Relaxed structures: F-43m ZnTe(110) on Fm-3m PbTe(100)

5 cells of ZnTe(110) on 6 of PbTe(100), with [1-11] along [01-3]; the film is strained by +1.5% and −4.3% in the plane and +0.5% along its normal. The learned potential PET-MAD placed the film on the substrate, for up to three pairs of terminations. DFT then relaxed up to 6 Å on each side of the interface, with the rest of the substrate held and the rest of the film rigid, and the same atoms of each slab alone.

The strained slab of F-43m ZnTe(110) alone (45 Te and 45 Zn atoms), relaxed in r2SCAN+rVV10:
90
Lattice="4.6017 9.2034 0 -9.2034 9.2034 0 0 0 30.72" pbc="T T F"
Te -2.164 6.201 6.514
Te 1.52 8.043 6.514
Te -8.604 9.882 6.513
Te -4.925 11.724 6.515
Te -1.245 13.564 6.513
Zn -4.58 6.429 7.285
Zn -0.897 8.271 7.284
Zn 2.785 10.111 7.285
Zn -7.34 11.951 7.285
Zn -3.66 13.793 7.284
Zn -1.582 5.04 8.791
Zn 2.098 6.881 8.79
Zn -8.025 8.721 8.79
Zn -4.343 10.562 8.79
Zn -0.662 12.402 8.789
Te 0.978 4.519 8.918
Te -5.464 8.2 8.918
Te -1.783 10.041 8.917
Te 1.898 11.882 8.918
Te -4.545 15.563 8.917
Te -2.233 6.336 11.018
Te 1.448 8.176 11.018
Te -8.675 10.017 11.018
Te -4.993 11.858 11.018
Te -1.311 13.698 11.018
Zn -4.789 6.848 11.069
Zn -1.108 8.689 11.068
Zn 2.574 10.529 11.068
Zn -7.55 12.37 11.068
Zn -3.868 14.211 11.068
Te 0.978 4.515 13.196
Zn -1.576 5.021 13.196
Zn 2.106 6.861 13.196
Te -5.465 8.196 13.196
Zn -8.018 8.702 13.196
Te -1.784 10.037 13.196
Zn -4.337 10.543 13.196
Te 1.898 11.877 13.196
Zn -0.655 12.383 13.196
Te -4.545 15.559 13.196
Te -2.244 6.355 15.357
Zn -4.797 6.861 15.358
Te 1.438 8.196 15.357
Zn -1.116 8.702 15.358
Te -8.686 10.037 15.357
Zn 2.566 10.543 15.358
Te -5.005 11.877 15.357
Zn -7.558 12.383 15.358
Te -1.323 13.718 15.357
Zn -3.877 14.224 15.358
Te 0.978 4.515 17.519
Zn -1.576 5.021 17.519
Zn 2.106 6.861 17.519
Te -5.465 8.196 17.519
Zn -8.018 8.702 17.519
Te -1.784 10.037 17.519
Zn -4.337 10.543 17.519
Te 1.898 11.877 17.519
Zn -0.655 12.383 17.519
Te -4.545 15.559 17.519
Zn -4.788 6.846 19.647
Zn -1.106 8.687 19.647
Zn 2.575 10.527 19.647
Zn -7.549 12.368 19.647
Zn -3.867 14.209 19.647
Te -2.231 6.332 19.703
Te 1.45 8.172 19.703
Te -8.673 10.013 19.703
Te -4.992 11.854 19.703
Te -1.311 13.694 19.703
Te 0.98 4.516 21.802
Te -5.463 8.197 21.802
Te -1.781 10.038 21.802
Te 1.9 11.879 21.802
Te -4.542 15.56 21.802
Zn -1.581 5.037 21.929
Zn 2.101 6.878 21.929
Zn -8.023 8.718 21.929
Zn -4.342 10.559 21.929
Zn -0.66 12.4 21.929
Zn -4.577 6.424 23.435
Zn -0.895 8.265 23.435
Zn 2.786 10.106 23.435
Zn -7.338 11.946 23.435
Zn -3.656 13.787 23.435
Te -2.162 6.196 24.207
Te 1.52 8.037 24.207
Te -8.604 9.878 24.207
Te -4.923 11.718 24.207
Te -1.241 13.559 24.207
